Relaxed crystal structures

AgZn6Al17O32 (P-4m2), relaxed in r2SCAN:
{"group": "P-4m2", "cell": {"a": 5.715, "c": 16.349}, "sites": [["Ag", "1a", 0, 0, 0], ["Al", "1d", 0, 0, 0.5], ["Zn", "2g", 0, 0.5, 0.1235], ["Zn", "2f", 0.5, 0.5, 0.255], ["Zn", "2g", 0, 0.5, 0.626], ["Al", "4k", 0.2484, 0.5, 0.935], ["Al", "4j", 0.2528, 0, 0.1905], ["Al", "4j", 0.2493, 0, 0.687], ["Al", "4k", 0.2522, 0.5, 0.4398], ["O", "4j", 0.2933, 0, 0.0806], ["O", "4k", 0.2792, 0.5, 0.0558], ["O", "4j", 0.225, 0, 0.8001], ["O", "4k", 0.2251, 0.5, 0.81], ["O", "4k", 0.2171, 0.5, 0.3274], ["O", "4j", 0.218, 0, 0.3109], ["O", "4k", 0.2779, 0.5, 0.5546], ["O", "4j", 0.2646, 0, 0.5608]]}

MgZn4Al10O20 (R3m), relaxed in r2SCAN:
{"group": "R3m", "cell": {"a": 5.715, "c": 70.341}, "sites": [["Zn", "3a", 0, 0, 0], ["Al", "3a", 0, 0, 0.2002], ["Al", "3a", 0, 0, 0.4002], ["Al", "3a", 0, 0, 0.5999], ["Al", "3a", 0, 0, 0.7993], ["Zn", "3a", 0, 0, 0.0751], ["Zn", "3a", 0, 0, 0.9252], ["Zn", "3a", 0, 0, 0.1241], ["Zn", "3a", 0, 0, 0.2758], ["Mg", "3a", 0, 0, 0.3249], ["Al", "3a", 0, 0, 0.475], ["Zn", "3a", 0, 0, 0.5255], ["Mg", "3a", 0, 0, 0.675], ["Zn", "3a", 0, 0, 0.7236], ["Zn", "3a", 0, 0, 0.8754], ["Al", "9b", 0.5018, 0.4982, 0.0999], ["Al", "9b", 0.5011, 0.4989, 0.2997], ["Al", "9b", 0.5024, 0.4976, 0.5001], ["Al", "9b", 0.4989, 0.5011, 0.7004], ["Al", "9b", 0.5001, 0.4999, 0.9], ["O", "3a", 0, 0, 0.0486], ["O", "3a", 0, 0, 0.9519], ["O", "3a", 0, 0, 0.1524], ["O", "3a", 0, 0, 0.2463], ["O", "3a", 0, 0, 0.3536], ["O", "3a", 0, 0, 0.4499], ["O", "3a", 0, 0, 0.5522], ["O", "3a", 0, 0, 0.6468], ["O", "3a", 0, 0, 0.7534], ["O", "3a", 0, 0, 0.8456], ["O", "9b", 0.8434, 0.1566, 0.0202], ["O", "9b", 0.156, 0.844, 0.9803], ["O", "9b", 0.8524, 0.1476, 0.2166], ["O", "9b", 0.1487, 0.8513, 0.1816], ["O", "9b", 0.852, 0.148, 0.4194], ["O", "9b", 0.1459, 0.8541, 0.3841], ["O", "9b", 0.8537, 0.1463, 0.6163], ["O", "9b", 0.1489, 0.8511, 0.5813], ["O", "9b", 0.8428, 0.1572, 0.8168], ["O", "9b", 0.1471, 0.8529, 0.783]]}

Mg29Zn8Sc2O40 (Pmm2), relaxed in r2SCAN:
{"group": "Pmm2", "cell": {"a": 4.227, "b": 4.208, "c": 42.548}, "sites": [["Zn", "1a", 0, 0, 0], ["Mg", "1d", 0.5, 0.5, 0.0002], ["O", "1b", 0, 0.5, -0.0001], ["O", "1c", 0.5, 0, -0.0001], ["Mg", "1b", 0, 0.5, 0.0498], ["Mg", "1c", 0.5, 0, 0.0498], ["O", "1a", 0, 0, 0.0495], ["O", "1d", 0.5, 0.5, 0.0496], ["Zn", "1a", 0, 0, 0.0995], ["Mg", "1d", 0.5, 0.5, 0.0995], ["O", "1b", 0, 0.5, 0.0992], ["O", "1c", 0.5, 0, 0.0992], ["Mg", "1b", 0, 0.5, 0.1492], ["Mg", "1c", 0.5, 0, 0.1492], ["O", "1a", 0, 0, 0.1489], ["O", "1d", 0.5, 0.5, 0.1489], ["Zn", "1a", 0, 0, 0.1989], ["Mg", "1d", 0.5, 0.5, 0.1988], ["O", "1b", 0, 0.5, 0.1986], ["O", "1c", 0.5, 0, 0.1986], ["Mg", "1b", 0, 0.5, 0.2485], ["Mg", "1c", 0.5, 0, 0.2485], ["O", "1a", 0, 0, 0.2483], ["O", "1d", 0.5, 0.5, 0.2483], ["Zn", "1a", 0, 0, 0.2983], ["Mg", "1d", 0.5, 0.5, 0.2982], ["O", "1b", 0, 0.5, 0.298], ["O", "1c", 0.5, 0, 0.298], ["Mg", "1b", 0, 0.5, 0.3479], ["Mg", "1c", 0.5, 0, 0.3479], ["O", "1a", 0, 0, 0.3476], ["O", "1d", 0.5, 0.5, 0.3476], ["Zn", "1a", 0, 0, 0.3976], ["Mg", "1d", 0.5, 0.5, 0.3976], ["O", "1b", 0, 0.5, 0.3973], ["O", "1c", 0.5, 0, 0.3973], ["Mg", "1b", 0, 0.5, 0.4473], ["Mg", "1c", 0.5, 0, 0.4473], ["O", "1a", 0, 0, 0.447], ["O", "1d", 0.5, 0.5, 0.447], ["Zn", "1a", 0, 0, 0.497], ["Mg", "1d", 0.5, 0.5, 0.4969], ["O", "1b", 0, 0.5, 0.4967], ["O", "1c", 0.5, 0, 0.4967], ["Mg", "1b", 0, 0.5, 0.5466], ["Mg", "1c", 0.5, 0, 0.5466], ["O", "1a", 0, 0, 0.5463], ["O", "1d", 0.5, 0.5, 0.5464], ["Zn", "1a", 0, 0, 0.5963], ["Mg", "1d", 0.5, 0.5, 0.5963], ["O", "1b", 0, 0.5, 0.596], ["O", "1c", 0.5, 0, 0.596], ["Mg", "1b", 0, 0.5, 0.646], ["Mg", "1c", 0.5, 0, 0.646], ["O", "1a", 0, 0, 0.6458], ["O", "1d", 0.5, 0.5, 0.6456], ["Zn", "1a", 0, 0, 0.6953], ["Mg", "1d", 0.5, 0.5, 0.6959], ["O", "1b", 0, 0.5, 0.6955], ["O", "1c", 0.5, 0, 0.6955], ["Mg", "1b", 0, 0.5, 0.7472], ["Mg", "1c", 0.5, 0, 0.7458], ["O", "1a", 0, 0, 0.7483], ["O", "1d", 0.5, 0.5, 0.7428], ["Sc", "1a", 0, 0, 0.796], ["O", "1b", 0, 0.5, 0.7995], ["O", "1c", 0.5, 0, 0.8008], ["Mg", "1b", 0, 0.5, 0.8472], ["Sc", "1c", 0.5, 0, 0.847], ["O", "1a", 0, 0, 0.8496], ["O", "1d", 0.5, 0.5, 0.8541], ["Mg", "1a", 0, 0, 0.9011], ["Mg", "1d", 0.5, 0.5, 0.9014], ["O", "1b", 0, 0.5, 0.9006], ["O", "1c", 0.5, 0, 0.9006], ["Mg", "1b", 0, 0.5, 0.9505], ["Mg", "1c", 0.5, 0, 0.9508], ["O", "1a", 0, 0, 0.9496], ["O", "1d", 0.5, 0.5, 0.9507]]}

Li2Mg30Zn8O39 (Pmm2), relaxed in r2SCAN:
{"group": "Pmm2", "cell": {"a": 4.213, "b": 4.202, "c": 42.386}, "sites": [["Zn", "1a", 0, 0, 0], ["Mg", "1d", 0.5, 0.5, 0.0006], ["O", "1b", 0, 0.5, -0.0004], ["O", "1c", 0.5, 0, -0.0004], ["Mg", "1b", 0, 0.5, 0.0503], ["Mg", "1c", 0.5, 0, 0.0503], ["O", "1a", 0, 0, 0.0494], ["O", "1d", 0.5, 0.5, 0.0497], ["Zn", "1a", 0, 0, 0.1004], ["Mg", "1d", 0.5, 0.5, 0.1003], ["O", "1b", 0, 0.5, 0.0996], ["O", "1c", 0.5, 0, 0.0996], ["Mg", "1b", 0, 0.5, 0.1503], ["Mg", "1c", 0.5, 0, 0.1503], ["O", "1a", 0, 0, 0.1496], ["O", "1d", 0.5, 0.5, 0.1496], ["Zn", "1a", 0, 0, 0.2005], ["Mg", "1d", 0.5, 0.5, 0.2003], ["O", "1b", 0, 0.5, 0.1996], ["O", "1c", 0.5, 0, 0.1996], ["Mg", "1b", 0, 0.5, 0.2503], ["Mg", "1c", 0.5, 0, 0.2503], ["O", "1a", 0, 0, 0.2496], ["O", "1d", 0.5, 0.5, 0.2496], ["Zn", "1a", 0, 0, 0.3005], ["Mg", "1d", 0.5, 0.5, 0.3003], ["O", "1b", 0, 0.5, 0.2996], ["O", "1c", 0.5, 0, 0.2996], ["Mg", "1b", 0, 0.5, 0.3503], ["Mg", "1c", 0.5, 0, 0.3503], ["O", "1a", 0, 0, 0.3496], ["O", "1d", 0.5, 0.5, 0.3496], ["Zn", "1a", 0, 0, 0.4005], ["Mg", "1d", 0.5, 0.5, 0.4003], ["O", "1b", 0, 0.5, 0.3996], ["O", "1c", 0.5, 0, 0.3996], ["Mg", "1b", 0, 0.5, 0.4503], ["Mg", "1c", 0.5, 0, 0.4503], ["O", "1a", 0, 0, 0.4496], ["O", "1d", 0.5, 0.5, 0.4497], ["Zn", "1a", 0, 0, 0.5006], ["Mg", "1d", 0.5, 0.5, 0.5003], ["O", "1b", 0, 0.5, 0.4996], ["O", "1c", 0.5, 0, 0.4996], ["Mg", "1b", 0, 0.5, 0.5504], ["Mg", "1c", 0.5, 0, 0.5504], ["O", "1a", 0, 0, 0.5496], ["O", "1d", 0.5, 0.5, 0.5497], ["Zn", "1a", 0, 0, 0.6006], ["Mg", "1d", 0.5, 0.5, 0.6003], ["O", "1b", 0, 0.5, 0.5997], ["O", "1c", 0.5, 0, 0.5997], ["Mg", "1b", 0, 0.5, 0.6504], ["Mg", "1c", 0.5, 0, 0.6504], ["O", "1a", 0, 0, 0.6497], ["O", "1d", 0.5, 0.5, 0.6496], ["Zn", "1a", 0, 0, 0.7008], ["Mg", "1d", 0.5, 0.5, 0.7002], ["O", "1b", 0, 0.5, 0.6997], ["O", "1c", 0.5, 0, 0.6997], ["Mg", "1b", 0, 0.5, 0.7503], ["Mg", "1c", 0.5, 0, 0.7508], ["O", "1a", 0, 0, 0.7509], ["O", "1d", 0.5, 0.5, 0.7484], ["Mg", "1a", 0, 0, 0.7994], ["Li", "1d", 0.5, 0.5, 0.7931], ["O", "1b", 0, 0.5, 0.8014], ["O", "1c", 0.5, 0, 0.8007], ["Mg", "1b", 0, 0.5, 0.846], ["Li", "1c", 0.5, 0, 0.8429], ["O", "1a", 0, 0, 0.8501], ["Mg", "1a", 0, 0, 0.8969], ["Mg", "1d", 0.5, 0.5, 0.9035], ["O", "1b", 0, 0.5, 0.897], ["O", "1c", 0.5, 0, 0.9005], ["Mg", "1b", 0, 0.5, 0.9508], ["Mg", "1c", 0.5, 0, 0.9502], ["O", "1a", 0, 0, 0.9486], ["O", "1d", 0.5, 0.5, 0.9504]]}

Li2Mg7Zn3O11 (P4/mmm), relaxed in r2SCAN:
{"group": "P4/mmm", "cell": {"a": 4.167, "c": 12.794}, "sites": [["Li", "2f", 0, 0.5, 0], ["O", "1c", 0.5, 0.5, 0], ["Zn", "2g", 0, 0, 0.1745], ["Mg", "2h", 0.5, 0.5, 0.1543], ["O", "4i", 0, 0.5, 0.1652], ["Mg", "4i", 0, 0.5, 0.3327], ["O", "2g", 0, 0, 0.333], ["O", "2h", 0.5, 0.5, 0.3338], ["Zn", "1b", 0, 0, 0.5], ["Mg", "1d", 0.5, 0.5, 0.5], ["O", "2e", 0, 0.5, 0.5]]}

Li2Mg30Zn8O39 (P4/mmm), relaxed in r2SCAN:
{"group": "P4/mmm", "cell": {"a": 4.204, "c": 42.296}, "sites": [["Li", "2f", 0, 0.5, 0], ["O", "1c", 0.5, 0.5, 0], ["Zn", "2g", 0, 0, 0.0527], ["Mg", "2h", 0.5, 0.5, 0.0465], ["O", "4i", 0, 0.5, 0.0496], ["Mg", "4i", 0, 0.5, 0.0997], ["O", "2g", 0, 0, 0.1007], ["O", "2h", 0.5, 0.5, 0.0997], ["Mg", "2g", 0, 0, 0.1499], ["Mg", "2h", 0.5, 0.5, 0.1496], ["O", "4i", 0, 0.5, 0.1497], ["Mg", "4i", 0, 0.5, 0.1997], ["O", "2g", 0, 0, 0.1989], ["O", "2h", 0.5, 0.5, 0.1998], ["Zn", "2g", 0, 0, 0.2494], ["Mg", "2h", 0.5, 0.5, 0.2496], ["O", "4i", 0, 0.5, 0.2496], ["Mg", "4i", 0, 0.5, 0.2996], ["O", "2g", 0, 0, 0.2996], ["O", "2h", 0.5, 0.5, 0.2997], ["Zn", "2g", 0, 0, 0.3497], ["Mg", "2h", 0.5, 0.5, 0.3497], ["O", "4i", 0, 0.5, 0.3497], ["Mg", "4i", 0, 0.5, 0.3998], ["O", "2g", 0, 0, 0.3998], ["O", "2h", 0.5, 0.5, 0.3998], ["Zn", "2g", 0, 0, 0.4499], ["Mg", "2h", 0.5, 0.5, 0.4499], ["O", "4i", 0, 0.5, 0.4499], ["Mg", "2e", 0, 0.5, 0.5], ["O", "1b", 0, 0, 0.5], ["O", "1d", 0.5, 0.5, 0.5]]}

Li2Mg30Zn8O39 (Cmmm), relaxed in r2SCAN:
{"group": "Cmmm", "cell": {"a": 8.385, "b": 8.459, "c": 21.115}, "sites": [["Li", "4g", 0.2715, 0, 0], ["Mg", "4i", 0, 0.2705, 0], ["O", "2b", 0.5, 0, 0], ["O", "4e", 0.25, 0.25, 0], ["Zn", "4k", 0, 0, 0.1065], ["Mg", "4l", 0, 0.5, 0.0984], ["Mg", "8m", 0.25, 0.25, 0.0959], ["O", "8o", 0.2453, 0, 0.1008], ["O", "8n", 0, 0.2497, 0.0978], ["O", "4k", 0, 0, 0.2029], ["O", "4l", 0, 0.5, 0.199], ["O", "8m", 0.25, 0.25, 0.1977], ["Mg", "8o", 0.2505, 0, 0.1995], ["Mg", "8n", 0, 0.2509, 0.1997], ["Mg", "4k", 0, 0, 0.3007], ["Mg", "4l", 0, 0.5, 0.2999], ["Zn", "8m", 0.25, 0.25, 0.2987], ["O", "8o", 0.2505, 0, 0.2997], ["O", "8n", 0, 0.2506, 0.2996], ["O", "4k", 0, 0, 0.3999], ["O", "4l", 0, 0.5, 0.4], ["O", "8m", 0.25, 0.25, 0.3997], ["Mg", "8o", 0.2502, 0, 0.3998], ["Mg", "8n", 0, 0.2503, 0.3998], ["Mg", "2d", 0, 0, 0.5], ["Mg", "2c", 0.5, 0, 0.5], ["Zn", "4f", 0.25, 0.25, 0.5], ["O", "4h", 0.25, 0, 0.5], ["O", "4j", 0, 0.25, 0.5]]}

Li2Mg30Zn8O39 (P-4m2), relaxed in r2SCAN:
{"group": "P-4m2", "cell": {"a": 4.202, "c": 42.437}, "sites": [["Li", "2g", 0, 0.5, -0.0002], ["O", "1b", 0.5, 0.5, 0], ["Mg", "2e", 0, 0, 0.0543], ["Mg", "2f", 0.5, 0.5, 0.0468], ["O", "2g", 0, 0.5, 0.049], ["O", "2g", 0, 0.5, 0.9496], ["Zn", "2g", 0, 0.5, 0.1005], ["Mg", "2g", 0, 0.5, 0.8995], ["O", "2e", 0, 0, 0.1013], ["O", "2f", 0.5, 0.5, 0.1006], ["Mg", "2e", 0, 0, 0.151], ["Mg", "2f", 0.5, 0.5, 0.1505], ["O", "2g", 0, 0.5, 0.1516], ["O", "2g", 0, 0.5, 0.8502], ["Mg", "2g", 0, 0.5, 0.2007], ["Zn", "2g", 0, 0.5, 0.7993], ["O", "2e", 0, 0, 0.2007], ["O", "2f", 0.5, 0.5, 0.2006], ["Mg", "2e", 0, 0, 0.2506], ["Mg", "2f", 0.5, 0.5, 0.2506], ["O", "2g", 0, 0.5, 0.2497], ["O", "2g", 0, 0.5, 0.7485], ["Zn", "2g", 0, 0.5, 0.3006], ["Mg", "2g", 0, 0.5, 0.6994], ["O", "2e", 0, 0, 0.3006], ["O", "2f", 0.5, 0.5, 0.3006], ["Mg", "2e", 0, 0, 0.3506], ["Mg", "2f", 0.5, 0.5, 0.3505], ["O", "2g", 0, 0.5, 0.3515], ["O", "2g", 0, 0.5, 0.6504], ["Mg", "2g", 0, 0.5, 0.4006], ["Zn", "2g", 0, 0.5, 0.5996], ["O", "2e", 0, 0, 0.4005], ["O", "2f", 0.5, 0.5, 0.4005], ["Mg", "2e", 0, 0, 0.4502], ["Mg", "2f", 0.5, 0.5, 0.4502], ["O", "2g", 0, 0.5, 0.4501], ["O", "2g", 0, 0.5, 0.549], ["Mg", "2g", 0, 0.5, 0.4998], ["O", "1c", 0.5, 0.5, 0.5], ["O", "1d", 0, 0, 0.5]]}
